Relaxed surfaces of Co4Mn2GaSc (P4/mmm)

Miller indices refer to the conventional cell with roughly a = 4.1 Å, c = 5.8 Å. A slab's termination, or an adsorbate's site, needn't be the most stable one. Unless it was free, the lattice is the bulk crystal's, which may come from another functional.

A (100) slab (12 Co, 3 Ga, 6 Mn and 3 Sc atoms, net moment 35 μB), relaxed in r2SCAN with the first 8 atoms held:
24
Lattice="4.1301 0 0 0 5.8668 0 0 0 25.2253" pbc="T T F"
Ga 0 0 11.58
Co 2.065 1.403 11.58
Mn 0 2.933 11.58
Co 2.065 4.464 11.58
Mn 2.065 0 13.645
Co 0 1.403 13.645
Sc 2.065 2.933 13.645
Co 0 4.464 13.645
Co 2.065 1.399 7.391
Co 2.065 4.468 7.391
Mn 0 2.933 7.508
Ga 0 0 7.55
Mn 2.065 0 9.466
Co 0 1.427 9.536
Sc 2.065 2.933 9.495
Co 0 4.44 9.536
Ga 0 0 15.478
Mn 0 2.933 15.752
Co 2.065 1.425 16.061
Co 2.065 4.442 16.061
Co 0 1.146 17.551
Co 0 4.721 17.551
Sc 2.065 2.933 18.148
Mn 2.065 0 18.502

A (112) slab (20 Co, 5 Ga, 10 Mn and 5 Sc atoms, net moment 60.6 μB), relaxed in r2SCAN:
40
Lattice="5.8409 0 0 0 8.2786 0 0 0 23.269" pbc="T T F"
Mn 0 6.42 7.109
Sc 2.92 2.337 7.296
Co 1.478 0.164 7.354
Co 4.363 0.164 7.354
Ga 2.92 6.44 7.351
Mn 0 2.324 7.602
Co 1.44 4.495 7.808
Co 4.401 4.495 7.808
Sc 0 0.037 9.443
Co 1.458 6.131 9.395
Co 4.383 6.131 9.395
Mn 2.92 0.085 9.454
Co 1.495 2.132 9.537
Co 4.345 2.132 9.537
Ga 0 4.086 9.822
Mn 2.92 4.072 9.764
Co 1.472 0.06 11.533
Co 4.369 0.06 11.533
Mn 0 2.097 11.635
Ga 2.92 2.097 11.635
Mn 0 6.236 11.635
Sc 2.92 6.236 11.635
Co 1.472 4.134 11.736
Co 4.369 4.134 11.736
Ga 0 0.108 13.447
Mn 2.92 0.123 13.506
Co 1.495 2.063 13.732
Co 4.345 2.063 13.732
Mn 2.92 4.11 13.815
Sc 0 4.157 13.826
Co 1.458 6.342 13.874
Co 4.383 6.342 13.874
Co 1.44 7.978 15.461
Co 4.401 7.978 15.461
Mn 0 1.87 15.667
Co 1.478 4.031 15.915
Co 4.363 4.031 15.915
Ga 2.92 6.033 15.918
Sc 2.92 1.858 15.973
Mn 0 6.053 16.16

A (211) slab (48 Co, 12 Ga, 24 Mn and 12 Sc atoms, net moment 140.1 μB), relaxed in r2SCAN:
96
Lattice="8.2786 0 0 -4.0843 13.7229 0 0 0 25.4708" pbc="T T F"
Sc 2.094 13.122 7.359
Ga 4.151 6.227 7.685
Co -0.072 6.495 7.888
Co -2.017 13.149 7.863
Co 3.922 8.61 8.102
Mn 6.273 4.453 8.151
Co 6.469 1.812 8.318
Mn 2.009 4.589 8.364
Mn 0.05 11.266 8.357
Mn 4.212 11.284 8.354
Co 8.211 0.108 8.71
Co 2.107 7.028 8.756
Co 0.059 13.616 8.8
Sc 3.979 2.431 8.944
Co 6.194 6.771 8.868
Sc -1.961 9.265 9.019
Ga 0.287 2.585 9.202
Ga 1.945 9.428 9.317
Co 4.202 4.926 9.644
Co -0.07 5.031 9.61
Co 2.091 11.833 9.567
Co -1.959 11.828 9.654
Mn 2.047 0.633 10.101
Mn 6.117 0.483 10.186
Mn 4.188 7.437 10.194
Mn 0.029 7.528 10.165
Co 6.249 3.064 10.262
Co 4.169 9.901 10.431
Co 2.113 3.131 10.533
Co -0.003 10.034 10.538
Sc 2.087 5.641 11
Ga 6.18 5.559 11.045
Ga 0.06 12.471 11.033
Sc 4.183 12.454 10.989
Co 4.072 1.236 11.342
Co 0.013 1.272 11.354
Co -2.069 8.07 11.379
Co 2.133 8.138 11.433
Mn -0.005 3.727 11.831
Mn 4.162 3.71 11.815
Mn -2.066 10.55 11.857
Mn 2.112 10.586 11.862
Co -0.043 6.2 12.292
Co 4.175 6.256 12.32
Co 2.085 13.044 12.337
Co -1.999 13.118 12.265
Ga 2.036 1.845 12.732
Sc 6.195 1.859 12.69
Ga 4.182 8.729 12.739
Sc 0.023 8.715 12.78
Co 0.049 11.253 13.134
Co 2.044 4.318 13.151
Co 6.261 4.374 13.179
Co 4.133 11.179 13.206
Mn 0.005 0.024 13.614
Mn 6.223 6.847 13.639
Mn 0.021 13.711 13.608
Mn 2.056 6.864 13.656
Co 4.085 2.436 14.038
Co 0.009 2.504 14.092
Co -2.074 9.302 14.117
Co 2.146 9.338 14.129
Ga 0.038 5.015 14.426
Ga 2.074 11.826 14.437
Sc 4.131 4.933 14.471
Sc -2.049 11.843 14.482
Co 6.221 0.54 14.932
Co 4.105 7.443 14.938
Co 2.049 0.673 15.04
Co -0.031 7.51 15.209
Mn 6.189 3.046 15.306
Mn 2.03 3.137 15.277
Mn 0.101 10.091 15.284
Mn 4.171 9.941 15.37
Co 2.016 5.648 15.826
Co 4.093 12.469 15.817
Co 6.288 5.543 15.86
Co 0.043 12.464 15.904
Ga 4.273 1.146 16.153
Ga -2.348 7.989 16.269
Sc -0.1 1.309 16.452
Sc 2.239 8.143 16.527
Co 0.024 3.803 16.603
Co 4.111 3.546 16.715
Co 2.075 10.681 16.671
Co -1.993 10.466 16.761
Mn 4.209 5.985 17.107
Mn -2.079 13.013 17.117
Mn 2.084 13.031 17.114
Co -0.251 8.762 17.153
Mn -0.055 6.122 17.319
Co 2.296 1.964 17.369
Co 6.29 4.079 17.583
Co 4.151 11.148 17.608
Ga 2.067 4.347 17.786
Sc 0.039 11.175 18.112

A (001) slab (8 Co, 2 Ga, 4 Mn and 2 Sc atoms, net moment 23.2 μB), relaxed in r2SCAN with the first 8 atoms held:
16
Lattice="4.1301 0 0 0 4.1301 0 0 0 25.1028" pbc="T T F"
Ga 0 0 10.383
Mn 2.065 2.065 10.383
Co 2.065 0 11.786
Co 0 2.065 11.786
Mn 0 0 13.317
Sc 2.065 2.065 13.317
Co 2.065 0 14.848
Co 0 2.065 14.848
Sc 2.065 2.065 7.353
Mn 0 0 7.657
Co 2.065 0 8.917
Co 0 2.065 8.917
Ga 0 0 16.192
Mn 2.065 2.065 16.245
Co 2.065 0 17.741
Co 0 2.065 17.741

A (111) slab (32 Co, 8 Ga, 16 Mn and 8 Sc atoms, net moment 91.3 μB), relaxed in r2SCAN:
64
Lattice="5.8409 0 0 0 13.107 0 0 0 25.3577" pbc="T T F"
Mn 0 11.756 7.541
Ga 2.92 11.877 7.688
Co 1.483 9.915 8.139
Co 4.358 9.915 8.139
Co 1.609 3.726 8.242
Co 4.232 3.726 8.242
Sc 0 1.446 8.635
Sc 2.92 7.769 8.567
Mn 2.92 1.463 8.827
Mn 0 7.908 8.794
Co 1.463 5.748 9.353
Co 4.378 5.748 9.353
Co 1.405 12.509 9.398
Co 4.435 12.509 9.398
Mn 2.92 10.493 10.045
Ga 0 10.517 10.09
Mn 0 3.917 10.159
Ga 2.92 3.935 10.324
Co 1.507 8.566 10.642
Co 4.334 8.566 10.642
Co 1.425 2.02 10.745
Co 4.416 2.02 10.745
Sc 0 6.567 11.332
Mn 2.92 6.555 11.311
Mn 0 0.049 11.38
Sc 2.92 0.027 11.393
Co 1.471 11.124 11.983
Co 4.369 11.124 11.983
Co 1.417 4.578 12.1
Co 4.424 4.578 12.1
Mn 0 9.199 12.614
Ga 2.92 9.212 12.624
Ga 0 2.64 12.734
Mn 2.92 2.653 12.744
Co 1.503 7.274 13.258
Co 4.338 7.274 13.258
Co 1.449 0.728 13.374
Co 4.392 0.728 13.374
Mn 0 5.297 14.047
Sc 2.92 5.285 14.025
Sc 0 11.825 13.965
Mn 2.92 11.803 13.978
Co 1.496 9.832 14.613
Co 4.345 9.832 14.613
Co 1.414 3.286 14.716
Co 4.427 3.286 14.716
Ga 0 7.917 15.034
Mn 2.92 7.935 15.199
Ga 2.92 1.335 15.268
Mn 0 1.359 15.312
Co 1.457 6.104 16.004
Co 4.384 6.104 16.004
Co 1.515 12.45 15.96
Co 4.326 12.45 15.96
Mn 0 10.388 16.531
Mn 2.92 3.943 16.563
Sc 2.92 10.406 16.722
Sc 0 4.083 16.791
Co 1.312 8.126 17.116
Co 4.529 8.126 17.116
Co 1.437 1.937 17.218
Co 4.404 1.937 17.218
Ga 0 13.082 17.67
Mn 2.92 0.096 17.816

A (113) slab (28 Co, 7 Ga, 14 Mn and 7 Sc atoms, net moment 78.5 μB), relaxed in r2SCAN with the first 20 atoms held:
56
Lattice="5.8409 0 0 2.9204 10.5442 0 0 0 25.815" pbc="T T F"
Co 4.381 6.962 11.159
Co 7.301 6.962 11.159
Ga 2.92 8.955 11.512
Mn 5.841 8.955 11.512
Co 1.46 0.405 11.865
Co 4.381 0.405 11.865
Mn 2.92 2.47 12.325
Sc 5.841 2.47 12.325
Co 1.46 4.535 12.784
Co 4.381 4.535 12.784
Mn 2.92 6.529 13.137
Ga 5.841 6.529 13.137
Co 4.381 8.522 13.49
Co 7.301 8.522 13.49
Sc 2.92 0.043 13.95
Mn 5.841 0.043 13.95
Co 1.46 2.108 14.409
Co 4.381 2.108 14.409
Ga 2.92 4.102 14.762
Mn 5.841 4.102 14.762
Sc 2.92 9.607 7.393
Mn 5.841 10.077 7.61
Co 1.238 1.222 7.977
Co 4.603 1.222 7.977
Mn 2.92 3.131 8.253
Ga 5.841 3.357 8.368
Co 1.52 5.258 8.595
Co 4.321 5.258 8.595
Sc 5.841 7.354 8.934
Mn 2.92 7.346 9.242
Co 4.367 9.379 9.481
Co 7.314 9.379 9.481
Ga 2.92 0.831 9.944
Mn 5.841 0.776 9.952
Co 1.462 2.795 10.259
Co 4.379 2.795 10.259
Sc 2.92 4.868 10.69
Mn 5.841 4.924 10.67
Co 4.431 6.069 15.203
Co 7.25 6.069 15.203
Sc 2.92 8.147 15.615
Mn 5.841 8.135 15.631
Co 4.371 10.231 16.016
Co 7.311 10.231 16.016
Ga 5.841 1.632 16.223
Mn 2.92 1.647 16.355
Co 1.442 3.572 16.827
Co 4.399 3.572 16.827
Mn 2.92 5.668 17.124
Sc 5.841 5.661 17.412
Co 4.371 7.878 17.712
Co 7.311 7.878 17.712
Ga 5.841 9.922 17.939
Mn 2.92 9.987 18.004
Co 1.334 1.638 18.248
Co 4.507 1.638 18.248
